Relaxed structures: In0.5Ga0.5As0.5Sb0.5/In0.5Al0.5As on InP(001)

Each layer is strained to the substrate's lattice, and an alloy is one quasirandom cell.

A superlattice of the two layers (Al12As36Ga12In24Sb12), relaxed in r2SCAN:
96
Lattice="8.3226 0 0 0 8.3226 0 0 0 36.4509" pbc="T T T"
Ga 0.048 4.193 0.689
Ga 4.139 4.171 0.705
Ga 4.19 8.316 0.746
In 8.293 8.296 0.806
As 2.097 4.212 2.057
As 2.212 8.275 2.178
As 6.108 0.037 2.291
Sb 6.251 4.11 2.255
In 2.128 2.121 3.628
Ga 6.182 1.979 3.76
In 2.186 6.2 3.772
In 6.143 6.321 3.934
Sb 8.26 2.005 5.304
Sb 4.214 2.151 5.451
Sb 0.058 6.296 5.518
As 4.113 6.183 5.557
Ga 4.193 4.245 7.02
In 8.261 4.078 7.112
In 4.113 8.261 7.133
In 0.097 0.077 7.287
Sb 2.196 4.079 8.682
As 2.156 0.07 8.85
Sb 6.1 4.201 8.819
Sb 6.214 8.293 8.942
Ga 2.236 2.02 10.289
Ga 6.09 2.119 10.395
In 2.1 6.283 10.38
Ga 6.211 6.208 10.511
Sb 0.033 2.16 11.739
As 4.129 2.055 11.864
As 8.252 6.176 11.874
As 4.223 6.272 11.954
Ga 4.097 4.142 13.22
Ga 4.184 0.027 13.339
Ga 0.076 4.23 13.329
In 8.278 8.278 13.428
As 2.131 4.199 14.678
Sb 6.201 4.093 14.78
As 2.204 8.301 14.781
As 6.101 0.069 14.9
In 2.119 2.116 16.273
Ga 6.179 2.02 16.363
In 2.234 6.221 16.36
In 6.088 6.296 16.464
Sb 8.237 2.142 17.944
Sb 0.028 6.185 18.005
Sb 4.222 2.08 18.075
As 4.128 6.252 18.18
Al 8.282 4.16 19.629
Al 4.181 4.252 19.583
Al 4.167 8.239 19.607
In 8.309 0.012 19.698
As 2.084 4.151 20.906
As 6.22 4.266 21.013
As 2.212 0.004 21.069
As 6.103 8.217 21.133
Al 6.206 6.206 22.545
In 2.141 2.128 22.576
In 6.183 2.115 22.555
In 2.11 6.19 22.563
As 8.207 6.234 23.954
As 8.318 2.079 24.057
As 4.275 6.117 24.07
As 4.168 2.186 24.216
Al 4.196 4.196 25.601
In 8.28 4.189 25.588
In 4.196 8.273 25.593
In 8.28 8.285 25.582
As 2.183 4.274 27.002
As 6.129 4.163 27.119
As 2.074 8.214 27.114
As 6.242 -0.001 27.23
In 2.118 2.115 28.517
Al 6.21 2.113 28.521
Al 2.113 6.208 28.507
Al 6.213 6.21 28.513
As 8.322 6.117 29.805
As 8.215 2.194 29.923
As 4.166 6.242 29.922
As 4.278 2.077 30.039
Al 4.191 4.193 31.33
Al 8.291 4.196 31.338
Al 4.204 8.286 31.348
In 8.279 8.28 31.305
As 2.088 4.17 32.622
As 6.231 4.28 32.74
As 2.171 8.316 32.698
As 6.152 8.211 32.851
In 2.11 2.099 34.227
In 6.227 2.118 34.254
In 2.119 6.226 34.254
Al 6.216 6.209 34.279
As 8.235 6.173 35.69
As 4.157 2.079 35.847
As 0.02 2.154 35.783
As 4.264 6.241 35.789
